Relaxed structures: P4/nmm LaOBr(001) on Ia-3 Dy2O3(110)

9 cells of LaOBr(001) on 2 of Dy2O3(110), with [120] along [1-1-1]; the film is strained by +4.2% and −1.8% in the plane and −1.2% along its normal. The learned potential PET-MAD placed the film on the substrate, for up to three pairs of terminations. DFT then relaxed up to 6 Å on each side of the interface, with the rest of the substrate held and the rest of the film rigid, and the same atoms of each slab alone.

The interface (54 Br, 80 Dy, 54 La and 174 O atoms), relaxed in r2SCAN+rVV10:
362
Lattice="9.1537 0 0 3.0512 17.2604 0 0 0 53.76" pbc="T T F"
O 0.855 4.252 6.939
O 6.957 12.883 6.939
O 3.824 2.335 7.001
O 9.926 10.965 7.001
Dy 4.31 0.214 7.126
Dy 10.412 8.844 7.126
O 6.643 5.915 7.157
O 2.444 6.97 7.198
O 3.592 14.545 7.157
O 8.546 15.6 7.198
Dy 1.538 2.22 7.306
Dy 4.603 6.518 7.336
Dy 7.64 10.85 7.306
Dy 10.706 15.148 7.336
O 2.265 0.017 7.549
O 8.491 1.954 7.509
Dy 7.912 4.162 7.484
O 8.367 8.647 7.549
O 5.439 10.584 7.509
Dy 4.861 12.792 7.484
Dy 1.72 5.336 8.651
Dy 7.823 13.966 8.651
O 4.033 5.219 8.928
O 5.244 7.819 8.889
O 10.135 13.849 8.928
O 11.347 16.449 8.889
O 5.242 0.812 8.95
Dy 4.401 2.991 9.04
Dy 7.441 7.254 8.964
O 2.191 9.442 8.95
Dy 10.503 11.621 9.04
Dy 4.39 15.884 8.964
O 2.08 3.1 9.226
O 6.592 3.377 9.186
O 8.688 5.39 9.186
O 8.183 11.73 9.226
O 3.541 12.008 9.186
O 5.636 14.021 9.186
Dy 7.465 1.255 9.291
Dy 4.414 9.885 9.291
O 8.42 8.53 10.601
O 5.369 17.16 10.601
O 2.052 6.427 10.676
Dy 4.372 6.618 10.721
O 8.154 15.057 10.676
Dy 10.475 15.248 10.721
O 8.691 2.306 10.866
Dy 7.641 4.323 10.94
O 5.64 10.936 10.866
Dy 4.59 12.954 10.94
Dy 4.572 0 10.953
O 6.577 6.33 11.004
Dy 10.674 8.63 10.953
O 3.526 14.96 11.004
Dy 1.731 2.022 11.169
O 4.048 2.21 11.169
Dy 7.834 10.652 11.169
O 10.151 10.84 11.169
O 6.841 0.073 11.264
O 3.79 8.703 11.264
O 6.577 3.23 12.641
Dy 7.825 7.412 12.566
O 3.526 11.86 12.641
Dy 4.774 16.043 12.566
O 8.679 5.248 12.73
O 4.048 5.572 12.652
O 5.628 13.878 12.73
O 10.151 14.202 12.652
Dy 7.825 1.357 12.806
Dy 1.722 5.672 12.806
Dy 4.774 9.987 12.806
Dy 7.825 14.302 12.806
O 2.054 3.459 12.883
O 8.157 12.089 12.883
O 0.852 0.805 12.971
Dy 4.38 3.375 13.047
O 10.006 7.831 12.961
O 6.955 9.435 12.971
Dy 10.483 12.006 13.047
O 6.955 16.462 12.961
Dy 7.431 4.454 14.434
O 6.83 6.708 14.443
O 3.904 8.624 14.355
Dy 4.38 13.084 14.434
O 3.779 15.338 14.443
O 10.006 17.254 14.355
O 3.779 1.839 14.586
O 9.881 10.47 14.586
Dy 1.526 2.158 14.675
Dy 4.577 6.473 14.675
Dy 7.628 10.788 14.675
Dy 10.679 15.103 14.675
O 8.427 2.476 14.763
O 5.375 11.106 14.763
O 2.324 6.237 14.906
Dy 1.722 8.491 14.916
O 8.427 14.867 14.906
Dy 7.825 17.121 14.916
O 5.25 4.321 14.994
O 11.353 12.951 14.994
Dy 7.825 0.94 16.302
Dy 4.774 9.57 16.302
O 2.199 3.51 16.378
O 8.301 5.114 16.389
O 8.301 12.14 16.378
O 5.25 13.744 16.389
O 0.997 0.856 16.467
Dy 4.38 2.958 16.543
Dy 7.431 7.273 16.543
O 7.099 9.486 16.467
Dy 10.483 11.589 16.543
Dy 4.38 15.904 16.543
O 9.629 7.698 16.62
O 6.577 16.328 16.62
O 5.628 1.086 16.708
O 5.106 7.374 16.698
O 2.576 9.716 16.708
O 11.208 16.004 16.698
Dy 1.329 5.533 16.784
Dy 7.431 14.163 16.784
O 5.375 4.233 18.092
O 2.324 12.863 18.092
O 8.157 2.113 18.18
Dy 1.329 2.297 18.171
O 5.106 10.743 18.18
Dy 7.431 10.927 18.171
O 2.576 6.612 18.323
O 8.679 15.242 18.323
Dy 4.577 0 18.412
Dy 7.628 4.315 18.412
Dy 1.526 8.63 18.412
Dy 4.577 12.945 18.412
O 3.526 2.018 18.5
O 9.629 10.648 18.5
O 7.099 6.518 18.643
O 4.048 15.148 18.643
O 9.881 4.397 18.731
Dy 4.774 6.334 18.653
O 6.83 13.028 18.731
Dy 10.876 14.964 18.653
Dy 4.803 3.115 20.021
Dy 10.872 11.74 20.046
O 1.005 1.22 20.102
O 9.622 7.531 20.116
O 7.095 9.889 20.146
O 6.558 16.161 20.084
O 5.644 0.929 20.18
O 2.573 9.559 20.211
Dy 7.83 1.356 20.259
Dy 1.757 5.668 20.273
Dy 4.761 9.998 20.273
Dy 7.821 14.286 20.266
O 11.205 16.408 20.334
O 5.117 7.782 20.355
O 9.989 13.753 20.42
O 6.989 3.542 20.461
O 3.935 5.136 20.453
Dy 7.415 7.702 20.493
O 3.904 12.172 20.457
Dy 4.352 16.308 20.477
O 3.784 2.355 21.833
O 0.941 4.253 21.84
Dy 4.387 0.102 21.861
Dy 10.49 8.731 21.917
O 9.827 10.985 21.886
O 6.94 12.914 21.872
Dy 1.552 2.114 22.147
O 6.851 6.181 22.101
O 3.737 14.808 22.076
O 2.333 6.761 22.228
Dy 7.583 10.766 22.219
Dy 10.59 15.111 22.213
O 8.359 15.395 22.204
Dy 4.563 6.508 22.261
O 8.446 1.901 22.357
O 5.316 10.547 22.389
Dy 7.869 4.194 22.465
O 8.306 8.625 22.515
Dy 4.702 12.808 22.505
O 5.257 17.222 22.489
O 5.341 0.805 23.709
Dy 1.8 5.093 23.685
O 9.999 13.653 23.663
Dy 7.768 13.798 23.699
Dy 4.42 2.929 23.832
O 4.043 5.053 23.787
O 2.212 9.426 23.816
Dy 4.311 15.893 23.837
O 11.363 16.488 23.831
Dy 7.463 7.238 23.876
O 5.391 7.938 23.869
Dy 10.393 11.568 23.906
O 6.649 3.288 23.998
O 3.446 11.893 24.019
Dy 7.353 1.191 24.063
O 2.188 2.907 24.091
O 8.869 5.606 24.066
Dy 4.246 9.829 24.122
O 8.128 11.661 24.203
O 5.607 14.208 24.152
Br 0.334 0.208 26.66
Br 9.107 9.56 26.698
Br 5.382 11.378 26.686
Br 7.173 15.47 26.685
Br 5.691 1.998 26.803
Br 7.282 5.969 26.805
Br 3.612 7.829 26.763
Br 10.829 13.449 26.763
Br 1.924 4.133 26.861
La 8.091 12.517 28.219
La 4.363 14.44 28.24
La 2.995 1.074 28.305
La 8.414 3.033 28.317
La 4.661 4.955 28.311
La 10.093 6.845 28.323
La 6.366 8.725 28.32
La 2.654 10.619 28.301
La 9.771 16.38 28.284
O 7.579 1.057 29.435
O 9.932 11.598 29.444
O 3.523 12.564 29.445
O 6.218 13.506 29.382
O 8.927 14.47 29.436
O 11.655 15.44 29.411
O 5.198 16.388 29.406
O 4.858 0.089 29.463
O 1.125 2.025 29.454
O 3.835 2.982 29.46
O 6.542 3.949 29.463
O 9.235 4.911 29.5
O 2.814 5.884 29.513
O 5.507 6.825 29.508
O 8.232 7.785 29.508
O 1.791 8.746 29.501
O 4.509 9.697 29.502
O 7.236 10.659 29.453
La 0.28 0.093 30.609
La 5.706 2.022 30.622
La 1.972 3.951 30.64
La 5.374 11.61 30.627
La 10.79 13.516 30.59
La 7.061 15.423 30.596
La 7.383 5.869 30.666
La 3.655 7.788 30.68
La 9.084 9.701 30.655
Br 2.988 1.062 32.113
Br 8.412 2.98 32.113
Br 4.683 4.898 32.113
Br 10.108 6.816 32.113
Br 6.378 8.734 32.113
Br 2.649 10.652 32.113
Br 8.073 12.569 32.113
Br 4.344 14.487 32.113
Br 9.769 16.405 32.113
Br 0.276 0.104 34.108
Br 5.7 2.022 34.108
Br 1.971 3.939 34.108
Br 7.395 5.857 34.108
Br 3.666 7.775 34.108
Br 9.09 9.693 34.108
Br 5.361 11.611 34.108
Br 10.785 13.528 34.108
Br 7.056 15.446 34.108
La 2.986 1.064 35.593
La 8.411 2.981 35.593
La 4.682 4.899 35.593
La 10.106 6.817 35.593
La 6.377 8.735 35.593
La 2.647 10.653 35.593
La 8.072 12.571 35.593
La 4.343 14.488 35.593
La 9.767 16.406 35.593
O 4.851 0.105 36.767
O 7.563 1.063 36.765
O 1.122 2.023 36.767
O 3.833 2.981 36.765
O 6.546 3.94 36.767
O 9.258 4.899 36.765
O 2.817 5.858 36.767
O 5.529 6.817 36.765
O 8.242 7.776 36.767
O 1.799 8.735 36.765
O 4.512 9.694 36.767
O 7.224 10.652 36.765
O 9.937 11.612 36.767
O 3.494 12.57 36.765
O 6.207 13.53 36.767
O 8.919 14.488 36.765
O 11.632 15.447 36.767
O 5.19 16.406 36.765
La 0.274 0.105 37.938
La 5.699 2.023 37.938
La 1.969 3.941 37.938
La 7.394 5.859 37.938
La 3.664 7.777 37.938
La 9.089 9.695 37.938
La 5.36 11.612 37.938
La 10.784 13.53 37.938
La 7.055 15.448 37.938
Br 2.988 1.062 39.423
Br 8.412 2.98 39.423
Br 4.683 4.898 39.423
Br 10.108 6.816 39.423
Br 6.378 8.734 39.423
Br 2.649 10.652 39.423
Br 8.073 12.569 39.423
Br 4.344 14.487 39.423
Br 9.769 16.405 39.423
Br 0.276 0.104 41.419
Br 5.7 2.022 41.419
Br 1.971 3.939 41.419
Br 7.395 5.857 41.419
Br 3.666 7.775 41.419
Br 9.09 9.693 41.419
Br 5.361 11.611 41.419
Br 10.785 13.528 41.419
Br 7.056 15.446 41.419
La 2.985 1.067 42.898
La 8.41 2.985 42.898
La 4.681 4.903 42.898
La 10.105 6.82 42.898
La 6.376 8.738 42.898
La 2.646 10.656 42.898
La 8.071 12.574 42.898
La 4.341 14.492 42.898
La 9.766 16.41 42.898
O 4.858 0.107 44.078
O 7.568 1.071 44.076
O 1.128 2.025 44.078
O 3.838 2.989 44.076
O 6.553 3.943 44.078
O 9.263 4.907 44.076
O 2.824 5.861 44.078
O 5.534 6.824 44.076
O 8.248 7.779 44.078
O 1.804 8.742 44.076
O 4.519 9.697 44.078
O 7.229 10.66 44.076
O 9.943 11.614 44.078
O 3.499 12.578 44.076
O 6.214 13.532 44.078
O 8.924 14.496 44.076
O 11.638 15.45 44.078
O 5.194 16.413 44.076
La 0.277 0.111 45.248
La 5.701 2.029 45.248
La 1.972 3.947 45.248
La 7.396 5.865 45.248
La 3.667 7.783 45.248
La 9.091 9.7 45.248
La 5.362 11.618 45.248
La 10.786 13.536 45.248
La 7.057 15.454 45.248
Br 2.989 1.071 46.83
Br 8.414 2.989 46.83
Br 4.684 4.907 46.83
Br 10.109 6.825 46.83
Br 6.38 8.743 46.83
Br 2.65 10.66 46.83
Br 8.075 12.578 46.83
Br 4.345 14.496 46.83
Br 9.77 16.414 46.83

The strained slab of P4/nmm LaOBr(001) alone (54 Br, 54 La and 54 O atoms), relaxed in r2SCAN+rVV10:
162
Lattice="9.1537 0 0 3.0512 17.2604 0 0 0 33.6" pbc="T T F"
Br 0.277 0.098 6.747
Br 5.701 2.015 6.747
Br 1.972 3.933 6.747
Br 7.396 5.851 6.747
Br 3.667 7.769 6.747
Br 9.091 9.687 6.747
Br 5.362 11.605 6.747
Br 10.787 13.522 6.747
Br 7.057 15.44 6.747
La 2.989 1.057 8.323
La 8.413 2.975 8.323
La 4.684 4.892 8.323
La 10.108 6.81 8.323
La 6.379 8.728 8.323
La 2.65 10.646 8.323
La 8.074 12.564 8.323
La 4.345 14.482 8.323
La 9.769 16.399 8.323
O 4.854 0.097 9.492
O 7.567 1.056 9.492
O 1.124 2.015 9.492
O 3.837 2.974 9.492
O 6.549 3.933 9.492
O 9.262 4.892 9.492
O 2.82 5.85 9.492
O 5.532 6.81 9.492
O 8.244 7.768 9.492
O 1.803 8.728 9.492
O 4.515 9.686 9.492
O 7.228 10.645 9.492
O 9.939 11.604 9.492
O 3.498 12.563 9.492
O 6.21 13.522 9.492
O 8.923 14.481 9.492
O 11.634 15.439 9.492
O 5.193 16.399 9.492
La 0.276 0.097 10.663
La 5.701 2.015 10.663
La 1.972 3.933 10.663
La 7.396 5.851 10.663
La 3.667 7.769 10.663
La 9.091 9.687 10.663
La 5.362 11.604 10.663
La 10.786 13.522 10.663
La 7.057 15.44 10.663
Br 2.99 1.053 12.147
Br 8.414 2.971 12.147
Br 4.685 4.889 12.147
Br 10.109 6.807 12.147
Br 6.38 8.725 12.147
Br 2.651 10.642 12.147
Br 8.075 12.56 12.147
Br 4.346 14.478 12.147
Br 9.77 16.396 12.147
Br 0.277 0.095 14.143
Br 5.702 2.012 14.143
Br 1.972 3.93 14.143
Br 7.397 5.848 14.143
Br 3.668 7.766 14.143
Br 9.092 9.684 14.143
Br 5.363 11.602 14.143
Br 10.787 13.519 14.143
Br 7.058 15.437 14.143
La 2.988 1.054 15.627
La 8.413 2.972 15.627
La 4.683 4.89 15.627
La 10.108 6.808 15.627
La 6.379 8.726 15.627
La 2.649 10.644 15.627
La 8.074 12.561 15.627
La 4.344 14.479 15.627
La 9.769 16.397 15.627
O 4.853 0.096 16.801
O 7.565 1.054 16.799
O 1.124 2.013 16.801
O 3.835 2.972 16.799
O 6.548 3.931 16.801
O 9.26 4.89 16.799
O 2.819 5.849 16.801
O 5.53 6.808 16.799
O 8.243 7.767 16.801
O 1.801 8.726 16.799
O 4.514 9.685 16.801
O 7.225 10.643 16.799
O 9.938 11.603 16.801
O 3.496 12.561 16.799
O 6.209 13.52 16.801
O 8.921 14.479 16.799
O 11.634 15.438 16.801
O 5.191 16.397 16.799
La 0.276 0.096 17.972
La 5.701 2.014 17.972
La 1.971 3.932 17.972
La 7.396 5.85 17.972
La 3.666 7.768 17.972
La 9.091 9.686 17.972
La 5.362 11.603 17.972
La 10.786 13.521 17.972
La 7.057 15.439 17.972
Br 2.99 1.053 19.458
Br 8.414 2.971 19.458
Br 4.685 4.889 19.458
Br 10.109 6.807 19.458
Br 6.38 8.725 19.458
Br 2.651 10.642 19.458
Br 8.075 12.56 19.458
Br 4.346 14.478 19.458
Br 9.77 16.396 19.458
Br 0.277 0.095 21.453
Br 5.702 2.012 21.453
Br 1.972 3.93 21.453
Br 7.397 5.848 21.453
Br 3.668 7.766 21.453
Br 9.092 9.684 21.453
Br 5.363 11.602 21.453
Br 10.787 13.519 21.453
Br 7.058 15.437 21.453
La 2.987 1.058 22.933
La 8.412 2.976 22.933
La 4.682 4.893 22.933
La 10.107 6.811 22.933
La 6.377 8.729 22.933
La 2.648 10.647 22.933
La 8.073 12.565 22.933
La 4.343 14.483 22.933
La 9.768 16.4 22.933
O 4.859 0.098 24.113
O 7.57 1.062 24.11
O 1.13 2.016 24.113
O 3.84 2.98 24.11
O 6.555 3.934 24.113
O 9.265 4.897 24.11
O 2.825 5.852 24.113
O 5.535 6.815 24.11
O 8.25 7.77 24.113
O 1.806 8.733 24.11
O 4.52 9.688 24.113
O 7.23 10.651 24.11
O 9.945 11.605 24.113
O 3.501 12.569 24.11
O 6.215 13.523 24.113
O 8.926 14.487 24.11
O 11.64 15.441 24.113
O 5.196 16.404 24.11
La 0.278 0.102 25.282
La 5.703 2.02 25.282
La 1.973 3.938 25.282
La 7.398 5.856 25.282
La 3.669 7.774 25.282
La 9.093 9.691 25.282
La 5.364 11.609 25.282
La 10.788 13.527 25.282
La 7.059 15.445 25.282
Br 2.991 1.062 26.865
Br 8.415 2.98 26.865
Br 4.686 4.898 26.865
Br 10.111 6.816 26.865
Br 6.381 8.733 26.865
Br 2.652 10.651 26.865
Br 8.076 12.569 26.865
Br 4.347 14.487 26.865
Br 9.772 16.405 26.865

The interface (54 Br, 80 Dy, 54 La and 174 O atoms), relaxed in r2SCAN+rVV10:
362
Lattice="9.1537 0 0 3.0512 17.2604 0 0 0 53.76" pbc="T T F"
O 5.145 0.819 6.979
Dy 1.732 5.115 7.022
O 5.414 7.994 6.99
O 2.094 9.449 6.979
Dy 7.834 13.746 7.022
O 11.516 16.624 6.99
O 3.921 5.131 7.062
O 10.023 13.761 7.062
Dy 4.372 2.923 7.224
O 8.72 5.513 7.187
Dy 7.404 7.255 7.241
Dy 10.474 11.553 7.224
O 5.668 14.143 7.187
Dy 4.353 15.885 7.241
O 2.042 3.065 7.311
O 8.145 11.695 7.311
Dy 7.298 1.181 7.401
O 6.482 3.267 7.375
Dy 4.247 9.812 7.401
O 3.431 11.897 7.375
Dy 4.388 6.594 8.605
O 8.396 8.537 8.609
Dy 10.49 15.224 8.605
O 5.345 17.167 8.609
O 2.034 6.392 8.735
O 8.136 15.023 8.735
O 8.664 2.267 8.894
Dy 7.659 4.277 8.86
Dy 10.652 8.612 8.925
O 5.612 10.897 8.894
Dy 4.607 12.907 8.86
Dy 7.601 17.242 8.925
O 6.594 6.322 9.013
O 3.543 14.952 9.013
Dy 1.683 2.012 9.212
Dy 7.786 10.642 9.212
O 6.784 0.093 9.261
O 4.015 2.174 9.251
O 3.733 8.723 9.261
O 10.118 10.804 9.251
Dy 7.825 7.393 10.626
Dy 4.774 16.023 10.626
O 6.587 3.245 10.675
O 4.064 5.603 10.652
O 3.535 11.875 10.675
O 10.166 14.234 10.652
Dy 7.806 1.363 10.838
O 8.679 5.253 10.758
Dy 4.755 9.993 10.838
O 5.628 13.883 10.758
O 2.048 3.466 10.923
Dy 1.725 5.671 10.853
O 8.15 12.096 10.923
Dy 7.827 14.301 10.853
O 0.847 0.788 11.013
O 9.987 7.826 10.996
O 6.949 9.418 11.013
O 6.936 16.456 10.996
Dy 4.392 3.39 11.075
Dy 10.495 12.021 11.075
O 3.904 8.624 12.388
O 10.006 17.254 12.388
Dy 7.431 4.454 12.467
O 6.83 6.708 12.477
Dy 4.38 13.084 12.467
O 3.779 15.338 12.477
O 3.779 1.839 12.619
O 9.881 10.47 12.619
Dy 1.526 2.158 12.708
Dy 4.577 6.473 12.708
Dy 7.628 10.788 12.708
Dy 10.679 15.103 12.708
O 8.427 2.476 12.796
O 5.375 11.106 12.796
O 2.324 6.237 12.939
Dy 1.722 8.491 12.949
O 8.427 14.867 12.939
Dy 7.825 17.121 12.949
O 5.25 4.321 13.028
O 11.353 12.951 13.028
Dy 7.825 0.94 14.336
Dy 4.774 9.57 14.336
O 2.199 3.51 14.411
O 8.301 5.114 14.422
O 8.301 12.14 14.411
O 5.25 13.744 14.422
O 0.997 0.856 14.5
O 7.099 9.486 14.5
Dy 4.38 2.958 14.576
Dy 7.431 7.273 14.576
Dy 10.483 11.589 14.576
Dy 4.38 15.904 14.576
O 5.628 1.086 14.742
O 5.106 7.374 14.731
O 9.629 7.698 14.653
O 2.576 9.716 14.742
O 11.208 16.004 14.731
O 6.577 16.328 14.653
Dy 1.329 5.533 14.817
Dy 7.431 14.163 14.817
O 5.375 4.233 16.125
O 2.324 12.863 16.125
O 8.157 2.113 16.214
Dy 1.329 2.297 16.204
O 5.106 10.743 16.214
Dy 7.431 10.927 16.204
Dy 4.577 0 16.445
Dy 7.628 4.315 16.445
O 2.576 6.612 16.357
Dy 1.526 8.63 16.445
Dy 4.577 12.945 16.445
O 8.679 15.242 16.357
O 3.526 2.018 16.533
O 9.629 10.648 16.533
Dy 4.774 6.334 16.686
O 7.099 6.518 16.676
Dy 10.876 14.964 16.686
O 4.048 15.148 16.676
O 9.881 4.397 16.765
O 6.83 13.028 16.765
Dy 4.774 3.097 18.073
O 9.629 7.545 18.148
Dy 10.876 11.727 18.073
O 6.577 16.175 18.148
O 5.628 0.932 18.237
O 0.997 1.256 18.159
O 2.576 9.563 18.237
O 7.099 9.887 18.159
Dy 7.825 1.357 18.313
Dy 1.722 5.672 18.313
Dy 4.774 9.987 18.313
Dy 7.825 14.302 18.313
O 5.106 7.774 18.39
O 11.208 16.404 18.39
O 6.955 3.516 18.468
O 3.904 5.12 18.479
O 3.904 12.146 18.468
O 10.006 13.75 18.479
Dy 7.431 7.691 18.554
Dy 4.38 16.321 18.554
O 6.927 12.939 19.831
Dy 4.387 0.152 19.941
O 0.848 4.319 19.879
Dy 10.465 8.773 19.935
O 9.858 11.011 19.921
O 3.808 2.405 19.972
O 6.826 6.153 20.125
O 3.78 14.791 20.102
Dy 1.543 2.152 20.177
Dy 4.58 6.476 20.18
Dy 7.61 10.774 20.151
Dy 10.683 15.122 20.156
O 8.425 15.435 20.241
O 2.325 6.801 20.267
O 8.444 1.922 20.448
Dy 7.844 4.165 20.412
O 5.358 10.549 20.412
Dy 4.778 12.804 20.378
O 2.198 0.002 20.491
O 8.277 8.618 20.527
Dy 1.761 5.291 21.843
Dy 7.837 13.911 21.78
O 5.341 0.835 21.877
O 5.218 7.831 21.939
O 2.176 9.474 21.879
O 10.134 13.806 21.886
O 11.343 16.461 21.906
O 4.038 5.192 21.962
Dy 10.465 11.621 22.028
Dy 4.443 2.99 22.09
O 8.155 11.691 22.131
O 3.524 12.035 22.13
Dy 4.374 15.906 22.122
O 2.115 3.053 22.199
O 6.669 3.379 22.217
O 8.683 5.406 22.247
Dy 7.39 7.268 22.16
O 5.61 14.008 22.218
Dy 4.401 9.876 22.393
Dy 7.549 1.248 22.483
O 2.378 0.01 23.461
O 8.183 15.115 23.526
O 2.051 6.531 23.633
Dy 4.32 6.729 23.645
O 8.355 8.642 23.591
Dy 10.459 15.289 23.56
O 5.698 11.081 23.736
Dy 4.546 12.964 23.73
Dy 7.712 4.365 23.816
Dy 10.683 8.692 23.804
Dy 7.718 17.253 23.751
O 8.861 2.448 23.934
O 6.384 6.049 23.936
O 3.397 14.779 23.912
Dy 1.883 1.969 24.024
Dy 7.861 10.65 23.958
O 4.074 2.162 24.122
O 10.035 10.931 24.075
O 6.825 0.015 24.207
O 3.671 8.771 24.175
Br 2.879 13.125 26.644
Br 1.402 0.032 26.677
Br 6.757 2.018 26.735
Br 2.954 3.809 26.673
Br 8.545 5.59 26.671
Br 6.644 11.42 26.726
Br 8.156 15.292 26.725
Br 4.842 7.438 26.789
Br 10.224 9.319 26.806
La 4.111 0.91 28.249
La 3.794 10.405 28.231
La 10.892 16.264 28.205
La 9.51 2.801 28.264
La 5.808 4.687 28.274
La 2.083 6.573 28.273
La 7.522 8.477 28.284
La 9.242 12.354 28.268
La 5.494 14.305 28.27
O 8.679 0.856 29.418
O 2.245 1.826 29.436
O 4.938 2.784 29.45
O 2.947 8.521 29.44
O 5.657 9.484 29.405
O 8.381 10.438 29.431
O 11.094 11.392 29.415
O 4.655 12.357 29.4
O 7.363 13.33 29.425
O 10.085 14.291 29.373
O 3.614 15.254 29.369
O 6.322 16.216 29.424
O 9.042 17.177 29.405
O 7.669 3.746 29.472
O 1.22 4.691 29.46
O 3.939 5.633 29.461
O 6.674 6.597 29.457
O 9.371 7.54 29.457
La 6.821 1.824 30.605
La 3.087 3.732 30.63
La 8.525 5.643 30.649
La 4.795 7.56 30.604
La 10.235 9.474 30.603
La 6.505 11.401 30.587
La 2.783 13.328 30.566
La 8.206 15.255 30.567
La 4.455 17.17 30.583
Br 4.122 0.856 32.08
Br 9.547 2.774 32.08
Br 5.817 4.692 32.08
Br 2.088 6.609 32.08
Br 7.513 8.527 32.08
Br 3.783 10.445 32.08
Br 9.208 12.363 32.08
Br 5.478 14.281 32.08
Br 10.903 16.198 32.08
Br 6.834 1.815 34.076
Br 3.105 3.733 34.076
Br 8.529 5.651 34.076
Br 4.8 7.569 34.076
Br 10.224 9.486 34.076
Br 6.495 11.404 34.076
Br 2.766 13.322 34.076
Br 8.19 15.24 34.076
Br 4.461 17.158 34.076
La 4.121 0.857 35.561
La 9.545 2.775 35.561
La 5.816 4.693 35.561
La 2.087 6.611 35.561
La 7.511 8.528 35.561
La 3.782 10.446 35.561
La 9.206 12.364 35.561
La 5.477 14.282 35.561
La 10.901 16.2 35.561
O 8.697 0.857 36.733
O 2.256 1.816 36.734
O 4.968 2.775 36.733
O 7.681 3.734 36.734
O 1.238 4.692 36.733
O 3.951 5.652 36.734
O 6.663 6.61 36.733
O 9.376 7.569 36.734
O 2.933 8.528 36.733
O 5.646 9.487 36.734
O 8.358 10.446 36.733
O 11.071 11.405 36.734
O 4.629 12.364 36.733
O 7.342 13.323 36.734
O 10.053 14.281 36.733
O 3.612 15.241 36.734
O 6.324 16.199 36.733
O 9.037 17.159 36.734
La 6.833 1.817 37.905
La 3.104 3.735 37.905
La 8.528 5.652 37.905
La 4.799 7.57 37.905
La 10.223 9.488 37.905
La 6.494 11.406 37.905
La 2.765 13.324 37.905
La 8.189 15.242 37.905
La 4.46 17.159 37.905
Br 4.122 0.856 39.391
Br 9.547 2.774 39.391
Br 5.817 4.692 39.391
Br 2.088 6.609 39.391
Br 7.513 8.527 39.391
Br 3.783 10.445 39.391
Br 9.208 12.363 39.391
Br 5.478 14.281 39.391
Br 10.903 16.198 39.391
Br 6.834 1.815 41.387
Br 3.105 3.733 41.387
Br 8.529 5.651 41.387
Br 4.8 7.569 41.387
Br 10.224 9.486 41.387
Br 6.495 11.404 41.387
Br 2.766 13.322 41.387
Br 8.19 15.24 41.387
Br 4.461 17.158 41.387
La 4.12 0.86 42.866
La 9.544 2.778 42.866
La 5.815 4.696 42.866
La 2.085 6.614 42.866
La 7.51 8.532 42.866
La 3.781 10.45 42.866
La 9.205 12.367 42.866
La 5.476 14.285 42.866
La 10.9 16.203 42.866
O 8.702 0.864 44.043
O 2.263 1.819 44.046
O 4.973 2.782 44.043
O 7.687 3.737 44.046
O 1.243 4.7 44.043
O 3.958 5.654 44.046
O 6.668 6.618 44.043
O 9.382 7.572 44.046
O 2.938 8.536 44.043
O 5.653 9.49 44.046
O 8.363 10.454 44.043
O 11.077 11.408 44.046
O 4.634 12.371 44.043
O 7.348 13.326 44.046
O 10.058 14.289 44.043
O 3.619 15.244 44.046
O 6.329 16.207 44.043
O 9.043 17.161 44.046
La 6.835 1.823 45.215
La 3.106 3.741 45.215
La 8.53 5.658 45.215
La 4.801 7.576 45.215
La 10.225 9.494 45.215
La 6.496 11.412 45.215
La 2.767 13.33 45.215
La 8.191 15.247 45.215
La 4.462 17.165 45.215
Br 4.124 0.865 46.798
Br 9.548 2.783 46.798
Br 5.819 4.7 46.798
Br 2.089 6.618 46.798
Br 7.514 8.536 46.798
Br 3.784 10.454 46.798
Br 9.209 12.372 46.798
Br 5.48 14.289 46.798
Br 10.904 16.207 46.798
